Relaxed surfaces of PdTe2Al (P-3m1)

Miller indices refer to the conventional cell with roughly a = 4.2 Å, c = 14.7 Å. A slab's termination, or an adsorbate's site, needn't be the most stable one. Unless it was free, the lattice is the bulk crystal's, which may come from another functional.

A (0001) slab (2 Al, 2 Pd and 4 Te atoms), relaxed in r2SCAN+rVV10:
8
Lattice="4.1544 0 0 -2.0772 3.5978 0 0 0 25.4315" pbc="T T F"
Te 0 2.399 7.135
Al 0 0 8.342
Te 0 0 10.923
Pd 2.077 1.199 11.992
Pd 0 2.399 13.439
Te 0 0 14.508
Al 0 0 17.09
Te 2.077 1.199 18.297
